Relaxed structures: amorphous Fe50B20Co20Ta10

A learned potential made each cell by melting and quenching, and DFT then relaxed it at 0 K.

A cell of the glass, with its volume free (20 B, 20 Co, 50 Fe and 10 Ta atoms), relaxed in r2SCAN:
100
Lattice="10.2992 0 0 0 10.2992 0 0 0 10.2992" pbc="T T T"
Co 6.559 4.284 0.021
Fe 0.049 5.878 0
B 3.863 0.896 0.056
Co 8.88 3.478 0.274
Fe 2.671 4.855 0.285
Ta 2.045 7.631 0.345
Co 5.847 0.486 0.396
B 8.13 5.521 0.437
B 4.776 5.275 0.526
Fe 8.433 7.604 0.921
Fe 0.744 3.603 1.063
Ta 4.695 2.925 1.168
Co 4.32 7.108 1.304
Co 2.407 1.808 1.416
Fe 6.161 8.616 1.442
Fe 8.521 9.957 1.436
Co 7.242 1.938 1.466
Co 3.526 9.68 1.473
Ta 0.935 10.011 1.783
Fe 6.525 6.093 1.894
B 2.509 3.755 2.094
Fe 7.517 3.981 2.327
Fe 1.556 5.676 2.304
Co 0.08 7.841 2.342
Fe 9.547 1.834 2.395
Ta 9.312 5.606 2.536
Fe 3.997 5.063 2.597
Fe 2.693 7.623 3.034
Co 7.707 7.871 3.167
B 5.842 4.678 3.318
B 2.716 9.668 3.343
Ta 6.841 0.209 3.44
Fe 5.682 2.551 3.382
Co 0.817 3.462 3.372
Fe 4.834 8.878 3.412
Fe 4.073 0.895 3.471
B 7.736 2.3 3.633
Co 1.53 1.125 3.792
Fe 9.238 9.634 3.798
Fe 3.159 3.013 3.916
Fe 5.088 6.628 4.015
B 0.841 6.92 3.979
B 6.874 3.724 4.425
Fe 8.878 3.718 4.48
Fe 7.266 5.767 4.51
Fe 1.148 8.959 4.501
Ta 2.719 5.499 4.832
Fe 0.185 5.23 4.924
Fe 9.444 1.426 4.965
B 2.769 10.179 5.016
B 4.766 2.169 5.118
Co 4.967 4.234 5.076
Fe 9.245 7.375 5.105
Fe 6.535 8.258 5.243
Fe 3.696 8.214 5.522
Co 6.922 1.959 5.646
B 7.842 10.203 5.573
Fe 5.102 0.072 5.743
B 1.109 0.702 5.653
Co 1.091 2.93 5.655
B 8.723 5.277 5.969
Fe 3.047 1.555 6.085
Fe 1.394 7.251 6.149
Co 9.932 9.626 6.282
Co 7.073 4.261 6.456
B 1.256 4.833 6.621
Fe 9.31 3.342 6.81
Fe 3.016 3.81 6.913
Ta 4.896 5.997 6.914
Fe 7.507 6.618 6.976
Fe 1.972 9.649 7.009
Fe 5.083 2.639 7.19
B 9.562 7.855 7.198
Fe 7.81 8.943 7.246
Fe 8.534 1.022 7.307
Co 10.04 5.89 7.345
Co 5.542 8.538 7.517
Fe 0.781 1.435 7.681
Fe 3.312 7.987 8.043
Fe 3.857 0.37 8.107
Fe 6.267 0.526 8.064
B 6.352 4.77 8.223
Fe 2.314 5.809 8.226
Fe 0.946 7.773 8.46
Fe 7.114 2.74 8.581
B 9.272 2.43 8.738
Fe 8.397 4.825 8.681
Ta 0.767 3.877 8.758
Fe 4.508 4.181 8.998
Fe 8.823 7.205 9.005
B 4.972 1.922 9.248
Fe 2.836 2.384 9.181
Ta 9.838 9.6 9.163
Ta 6.233 6.712 9.54
B 3.885 6.371 9.565
Fe 7.233 9.178 9.6
Fe 2.111 10.143 9.682
Fe 4.559 8.951 9.784
Co 8.196 1.112 9.86
Co 0.307 1.544 10.183

A cell of the glass, with its volume free (20 B, 20 Co, 50 Fe and 10 Ta atoms), relaxed in r2SCAN:
100
Lattice="10.2898 0 0 0 10.2898 0 0 0 10.2898" pbc="T T T"
Co 2.496 2.414 0.12
Fe 10.108 2.98 0.265
Co 2.011 9.836 0.307
Ta 3.467 7.685 0.728
Fe 6.472 0.675 0.862
Co 8.908 1.081 1.147
B 4.451 2.757 1.078
Fe 3.674 4.733 1.141
Co 1.354 6.124 1.13
Co 3.929 0.809 1.231
Fe 7.06 5.429 1.172
Fe 7.703 3.084 1.33
Fe 6.441 7.83 1.445
Fe 10.134 9.528 1.522
Fe 9.317 4.929 1.558
Co 9.13 7.286 1.631
Fe 1.387 3.978 1.939
B 5.669 3.99 1.997
Ta 1.268 1.218 2.074
B 3.057 9.547 2.073
Fe 1.466 8.125 2.374
Fe 7.801 9.477 2.519
B 7.728 1.533 2.698
Fe 5.222 9.911 2.728
Fe 5.636 2.033 2.836
Fe 3.175 2.641 2.818
Fe 5.355 6.097 2.769
Fe 9.575 2.829 2.949
Fe 2.793 5.99 3.097
Fe 3.963 8.081 3.279
Fe 7.84 6.502 3.419
Fe 9.409 0.569 3.617
Fe 9.695 8.325 3.735
B 0.972 3.341 3.805
Ta 7.434 3.937 3.761
Ta 0.148 5.745 3.779
B 0.862 9.827 3.77
Fe 4.81 4.155 3.945
Fe 2.849 10.196 3.986
Fe 6.971 0.762 4.401
Ta 6.202 8.194 4.574
Fe 2.536 4.124 4.679
Fe 1.803 8.103 4.743
Fe 1.247 1.593 4.824
B 8.324 9.509 4.786
B 5.907 2.494 4.995
Fe 4.97 0.02 5.22
Fe 3.76 1.988 5.172
B 2.089 6.104 5.168
Co 4.167 6.343 5.171
B 8.675 5.306 5.345
B 3.8 8.535 5.325
Fe 6.553 5.774 5.649
Fe 8.518 7.478 5.599
Fe 0.05 9.625 5.789
Ta 8.855 1.596 5.91
Fe 0.15 3.888 5.861
Fe 0.402 6.694 6.288
B 2.273 3.005 6.435
Fe 7.474 3.68 6.528
Ta 4.687 3.994 6.489
Co 2.776 10.049 6.451
Fe 7.307 9.669 6.554
Co 6.037 1.68 6.816
Co 2.43 5.096 6.842
Co 2.772 7.484 6.819
Co 4.852 8.618 7.066
Fe 0.964 1.383 7.214
B 4.721 0.315 7.282
Fe 8.813 5.605 7.411
Fe 6.882 7.396 7.572
Co 3.453 1.879 7.679
B 0.572 5.104 7.715
Co 4.681 6.252 7.696
Co 9.16 8.152 7.813
Fe 9.095 0.204 7.911
Fe 9.557 3.272 8.026
B 5.783 3.08 8.235
Ta 1.316 8.963 8.207
Co 1.555 3.42 8.398
B 0.138 6.737 8.405
Fe 6.735 4.945 8.454
Co 6.372 10.192 8.594
B 3.641 7.795 8.652
B 2.218 0.868 8.923
Co 3.898 4.14 8.995
Fe 2.256 6.172 8.988
Fe 3.841 9.828 9.02
Ta 7.692 2.028 9.117
Fe 4.888 1.607 9.475
Co 5.625 8.23 9.492
Fe 0.234 0.88 9.627
Co 0.025 5.149 9.645
Fe 8.272 6.573 9.687
B 8.348 4.334 9.901
Fe 5.218 6.062 9.994
Ta 8.181 9.237 10.012
B 1.914 4.395 10.208
Fe 0.311 7.804 10.173
Fe 5.923 3.584 10.274

A cell of the glass, with its volume free (20 B, 20 Co, 50 Fe and 10 Ta atoms), relaxed in r2SCAN:
100
Lattice="10.3089 0 0 0 10.3089 0 0 0 10.3089" pbc="T T T"
Fe 6.768 6.097 0.112
Fe 9.766 0.037 0.242
Fe 2.153 0.783 0.267
Ta 6 3.638 0.327
Co 8.136 2.015 0.425
Fe 9.001 7.527 0.501
B 3.739 9.6 0.675
Fe 7.663 9.615 0.85
Ta 1.413 8.577 0.987
Fe 0.122 2.591 1.094
Fe 4.396 5.795 1.24
Fe 5.74 8.447 1.445
Fe 0.239 5.913 1.467
Fe 3.497 2.506 1.558
Fe 2.064 4.386 1.659
Ta 5.687 0.983 1.907
Fe 8.213 4.441 1.922
B 2.26 6.413 1.856
B 6.316 5.571 2.029
Fe 3.529 7.945 2.102
Co 0.758 0.552 2.226
B 7.252 2.699 2.431
Co 7.688 7.064 2.364
Fe 3.244 0.069 2.504
Co 8.4 0.799 2.585
B 10.268 4.132 2.553
Fe 5.249 3.884 2.719
Fe 9.568 8.736 2.861
Fe 1.361 2.583 3.261
B 4.935 9.037 3.285
Fe 7.018 9.249 3.333
B 1.507 9.312 3.324
B 3.134 3.851 3.385
Fe 1.212 7.28 3.429
Fe 9.471 5.9 3.514
Co 5.447 6.904 3.569
Fe 3.256 5.886 3.698
Fe 4.118 2.168 3.9
Fe 9.061 3.174 4.016
Fe 9.997 1.009 4.229
Fe 1.129 4.724 4.197
Ta 7.029 4.935 4.176
Fe 3.246 8.431 4.34
Fe 6.939 1.675 4.439
Co 4.92 0.194 4.595
Ta 2.288 0.733 4.814
B 9.933 7.506 4.798
Co 7.906 7.263 4.878
B 2.586 3.189 4.988
Co 4.58 4.279 5.092
Co 0.745 9.189 5.322
Fe 5.753 8.451 5.384
Ta 8.509 9.657 5.416
Co 1.656 6.967 5.707
Fe 0.743 2.786 5.988
Ta 9.419 5.221 6.044
Fe 4.144 6.569 5.95
Co 6.74 3.435 6.142
B 0.225 0.777 6.232
Co 8.602 1.601 6.326
Fe 2.303 4.811 6.36
Co 3.282 9.22 6.438
Fe 3.99 1.956 6.48
Fe 6.512 6.244 6.608
Fe 6.003 0.372 6.68
Co 9.758 7.65 6.757
B 1.339 8.501 7.199
Fe 7.487 8.428 7.263
Fe 1.966 0.608 7.482
Fe 4.624 4.104 7.526
Co 8.704 3.455 7.602
B 0.369 4.04 7.696
Fe 5.042 8.354 7.732
Co 9.917 9.917 7.702
B 4.175 0.172 7.791
Fe 0.813 5.995 7.927
Fe 2.879 7.18 7.878
Fe 2.364 3.091 8.059
Fe 6.267 2.401 8.198
Co 6.959 4.777 8.32
B 2.866 5.175 8.402
Fe 8.548 6.626 8.506
Ta 7.817 0.466 8.622
Ta 0.131 1.957 8.733
Co 4.933 5.982 8.874
Co 0.469 8.132 9.001
Fe 2.899 9.337 8.975
B 8.814 8.724 9.059
Fe 4.053 1.767 9.233
B 1.023 10.055 9.222
Fe 6.771 8.165 9.44
Fe 5.337 10.04 9.531
Fe 1.128 4.408 9.678
Ta 8.973 4.42 9.819
B 0.122 6.333 9.802
Co 3.588 4.157 9.968
B 6.232 1.451 10.062
Fe 2.323 6.402 10.114
Fe 4.254 7.776 10.079
B 2.107 2.758 10.237

A cell of the glass, with its volume free (20 B, 20 Co, 50 Fe and 10 Ta atoms), relaxed in r2SCAN:
100
Lattice="10.2986 0 0 0 10.2986 0 0 0 10.2986" pbc="T T T"
B 9.745 8.73 0.102
Ta 7.393 8.242 0.31
B 2.789 10.038 0.316
Fe 4.832 1.017 0.371
B 9.773 5.242 0.518
B 1.6 2.812 0.662
B 8.061 2.439 0.841
Co 9.955 3.221 0.822
Fe 0.865 0.952 0.973
Fe 1.635 4.932 0.988
Fe 4.649 8.898 1.022
Fe 3.063 6.881 1.081
Co 6.235 3.139 1.169
Fe 4.851 5.093 1.185
Co 3.544 3.115 1.285
Fe 7.635 5.568 1.33
Fe 1.398 8.759 1.298
Fe 6.904 0.368 1.381
B 5.813 6.961 1.479
Fe 9.654 7.116 1.536
Co 3.037 0.788 2.043
Fe 9.198 9.444 1.965
Co 9.109 1.413 2.254
B 4.988 1.91 2.367
Co 10.054 5.022 2.624
Fe 8.244 3.524 2.806
B 6.077 5.818 2.856
Fe 1.499 6.773 2.914
Fe 3.088 4.917 3.038
Ta 1.157 2.83 3.082
Fe 4.415 7.061 3.068
Ta 7.069 8.055 3.098
Fe 5.099 10.103 3.078
B 3.561 2.633 3.215
B 0.245 8.456 3.227
B 7.887 0.054 3.305
Co 0.704 0.235 3.282
Co 6.845 1.775 3.311
Co 5.46 3.889 3.314
Ta 2.727 8.895 3.61
Co 9.469 6.807 4.119
Fe 7.666 5.404 4.175
Fe 2.704 1.047 4.395
Co 9.101 9.282 4.518
Co 4.918 1.796 4.594
Fe 9.005 1.475 4.705
Fe 1.11 5.216 4.677
Fe 5.429 5.705 5.04
Fe 5.028 8.262 4.952
Fe 6.639 10.266 5.013
Fe 9.397 3.987 5.144
Fe 3.112 6.568 5.145
Fe 0.928 7.797 5.23
Fe 6.869 3.187 5.337
Ta 3.38 3.64 5.265
B 4.456 10.265 5.337
Co 1.035 10.168 5.554
Fe 0.859 2.353 5.847
Ta 7.462 7.63 5.887
B 9.524 8.708 6.351
Fe 3.028 8.939 6.353
Co 3.113 1.166 6.654
Fe 1.337 4.472 6.836
Fe 7.785 4.969 6.914
Fe 9.786 6.368 6.896
B 3.375 5.252 6.983
Fe 5.438 9.271 7.029
Ta 5.502 1.601 7.122
Fe 8.513 2.303 7.091
Fe 7.787 10.131 7.071
Fe 5.182 4.395 7.234
B 6.192 6.087 7.243
Co 9.976 0.376 7.289
B 9.694 4.074 7.349
Co 1.953 6.632 7.276
Co 4.493 6.994 7.274
Fe 0.879 8.568 7.51
B 1.854 0.119 7.672
Fe 3.103 3.237 7.79
B 6.849 3.352 7.814
Co 6.826 7.599 8.255
Fe 9.022 8.523 8.4
Ta 0.634 2.287 8.561
Co 3.93 10.215 8.688
B 5.249 8.548 9.026
Fe 0.611 4.788 9.07
Fe 3.134 5.484 9.112
Ta 2.942 8.153 9.105
Co 6.4 10.149 9.131
Fe 8.617 3.698 9.243
Fe 6.525 4.979 9.267
Fe 8.659 6.211 9.311
Fe 6.834 2.091 9.427
Fe 0.959 9.855 9.43
Fe 4.757 3.324 9.513
Fe 0.614 7.087 9.615
Fe 2.73 1.583 9.653
Ta 8.885 0.642 9.82
B 2.514 3.647 9.765
Fe 5.083 6.747 9.86
